Relaxed surfaces of FeGa4 (Im-3m)

Miller indices refer to the conventional cell with roughly a = 5.6 Å. A slab's termination, or an adsorbate's site, needn't be the most stable one. Unless it was free, the lattice is the bulk crystal's, which may come from another functional.

A (110) slab (6 Fe and 24 Ga atoms, net moment 8.1 μB), relaxed in r2SCAN with the first 10 atoms held:
30
Lattice="4.8006 0 0 1.6002 9.052 0 0 0 23.9391" pbc="T T F"
Fe 0 0 10.99
Ga 2.4 0 10.99
Ga 4 2.263 10.99
Ga 0.8 4.526 10.99
Fe 3.2 4.526 10.99
Ga 2.4 6.789 10.99
Ga 0.8 1.132 12.949
Ga 2.4 3.395 12.949
Ga 4 5.658 12.949
Ga 5.601 7.921 12.949
Ga 2.403 0.002 6.914
Ga 4.002 2.263 6.921
Ga 0.803 4.529 6.912
Ga 2.402 6.794 6.919
Fe 1.601 2.266 7.185
Fe 4.802 6.792 7.184
Ga 0.796 1.114 9.014
Ga 2.409 3.42 9.009
Ga 3.995 5.641 9.013
Ga 5.611 7.94 9.014
Ga 3.966 2.314 14.837
Fe 1.558 2.241 14.853
Fe 4.859 6.787 14.903
Ga 2.452 6.858 14.882
Ga 3.965 9.042 14.947
Ga 1.059 4.573 15.094
Ga 6.31 8.962 16.154
Ga 3.708 5.227 16.447
Ga 2.578 3.054 17.078
Ga 5.056 2.194 17.402

A (110) slab (6 Fe and 24 Ga atoms, net moment 9.8 μB), relaxed in r2SCAN:
30
Lattice="5.5432 0 0 0 7.8393 0 0 0 25.8989" pbc="T T F"
Ga 1.27 0 7.095
Ga 4.273 0 7.095
Fe 2.772 0 8.973
Ga 1.388 2.028 8.951
Ga 4.155 2.028 8.951
Ga 1.388 5.812 8.951
Ga 4.155 5.812 8.951
Fe 0 3.92 9.194
Ga 1.389 0 10.952
Ga 4.154 0 10.952
Ga 1.387 3.92 11.032
Ga 4.156 3.92 11.032
Fe 0 0 12.92
Ga 1.386 1.96 12.949
Ga 4.157 1.96 12.949
Ga 1.386 5.879 12.949
Ga 4.157 5.879 12.949
Fe 2.772 3.92 12.979
Ga 1.385 0 14.866
Ga 4.159 0 14.866
Ga 1.382 3.92 14.946
Ga 4.161 3.92 14.946
Fe 2.772 0 16.705
Ga 1.383 1.892 16.948
Ga 4.16 1.892 16.948
Fe 0 3.92 16.926
Ga 1.383 5.947 16.948
Ga 4.16 5.947 16.948
Ga 1.501 3.92 18.804
Ga 4.042 3.92 18.804

A (100) slab (4 Fe and 16 Ga atoms, net moment 4 μB), relaxed in r2SCAN:
20
Lattice="5.5432 0 0 0 5.5432 0 0 0 25.2264" pbc="T T F"
Ga 1.56 0.282 7.186
Ga 3.983 0.282 7.186
Fe 0 0.278 8.747
Ga 1.39 1.711 9.843
Ga 4.153 1.711 9.843
Ga 1.39 4.389 9.842
Ga 4.153 4.389 9.842
Fe 2.772 3.051 11.251
Ga 1.386 1.666 12.613
Ga 4.158 1.666 12.613
Ga 1.386 4.437 12.613
Ga 4.157 4.437 12.613
Fe 0 0.279 13.976
Ga 1.382 1.617 15.385
Ga 4.161 1.617 15.385
Ga 1.382 4.482 15.384
Ga 4.161 4.482 15.384
Fe 2.772 3.05 16.48
Ga 1.211 3.053 18.04
Ga 4.332 3.053 18.04

A (321) slab (14 Fe and 56 Ga atoms, net moment 24.1 μB), relaxed in r2SCAN:
70
Lattice="9.6011 0 0 3.2004 11.9747 0 0 0 24.5104" pbc="T T F"
Ga 5.948 10.997 7.253
Ga 4.393 0.911 7.383
Ga 9.088 1.028 7.496
Fe 1.894 1.176 7.816
Fe 6.736 0.611 7.885
Ga 3.437 3.201 7.92
Ga 5.993 6.783 8.069
Ga 6.009 2.867 8.36
Ga 10.363 3.277 8.386
Ga 6.912 9.049 8.446
Ga 11.289 10.729 8.725
Ga 2.541 5.191 9.129
Ga 4.175 11.258 9.146
Fe 4.979 4.941 9.213
Ga 7.437 4.941 9.216
Ga 8.623 11.055 9.191
Fe 9.777 5.301 9.529
Ga 11.126 7.49 9.505
Ga 4.133 7.203 9.856
Ga 8.548 7.335 9.88
Ga 7.276 1.329 10.063
Ga 2.383 1.421 10.06
Fe 2.966 9.383 10.494
Ga 5.431 9.39 10.617
Ga 4.106 3.393 10.816
Ga 8.972 3.474 10.84
Fe 7.829 9.436 10.802
Ga 10.181 9.503 10.96
Ga 5.77 5.494 11.422
Ga 7.098 11.549 11.493
Ga 11.957 11.557 11.49
Ga 10.487 5.547 11.746
Ga 0.8 1.711 12.255
Fe 3.194 1.691 12.256
Ga 5.601 1.711 12.255
Fe 8.007 1.73 12.254
Ga 2.4 7.698 12.255
Ga 7.201 7.698 12.255
Ga 3.915 9.849 12.764
Ga 2.445 3.839 13.02
Ga 7.304 3.848 13.017
Ga 8.632 9.902 13.089
Ga 4.22 5.893 13.55
Ga 7.095 0.028 13.694
Fe 6.573 5.96 13.708
Ga 5.43 11.922 13.671
Ga 8.971 6.006 13.893
Fe 1.835 6.013 14.016
Ga 8.819 2 14.45
Ga 3.925 2.092 14.448
Ga 5.854 8.061 14.63
Ga 10.268 8.193 14.655
Ga 3.276 7.907 15.005
Fe 4.625 10.095 14.981
Ga 5.779 4.341 15.32
Ga 6.965 10.455 15.294
Fe 9.423 10.455 15.297
Ga 10.226 4.138 15.365
Ga 11.86 10.205 15.382
Ga 3.113 4.667 15.786
Ga 0.839 0.144 16.125
Ga 7.489 6.347 16.064
Ga 5.192 0.555 16.15
Ga 8.409 8.614 16.442
Ga 7.764 0.22 16.59
Fe 4.465 2.81 16.626
Fe 9.307 2.246 16.694
Ga 2.113 2.393 17.015
Ga 6.808 2.511 17.127
Ga 8.453 4.4 17.257

A (211) slab (5 Fe and 20 Ga atoms, net moment 10.8 μB), relaxed in r2SCAN:
25
Lattice="4.8006 0 0 0 7.8393 0 0 0 25.455" pbc="T T F"
Ga 0.272 7.688 7.648
Fe 2.693 7.688 8.201
Ga 1.47 2.125 8.543
Ga 1.47 5.412 8.542
Ga 3.879 1.764 9.245
Ga 3.879 5.772 9.243
Fe 0.154 3.768 10.327
Ga 2.55 3.769 10.479
Ga 2.325 7.688 10.505
Ga 0.77 1.816 11.618
Ga 0.771 5.721 11.618
Ga 4 3.769 12.728
Fe 1.6 7.688 12.728
Ga 4 7.689 12.728
Ga 2.43 1.816 13.837
Ga 2.43 5.721 13.837
Ga 0.65 3.769 14.976
Ga 0.876 7.688 14.95
Fe 3.046 3.768 15.128
Ga 4.122 1.764 16.21
Ga 4.122 5.772 16.212
Ga 1.731 2.125 16.912
Ga 1.73 5.412 16.913
Fe 0.508 7.688 17.254
Ga 2.928 7.688 17.807
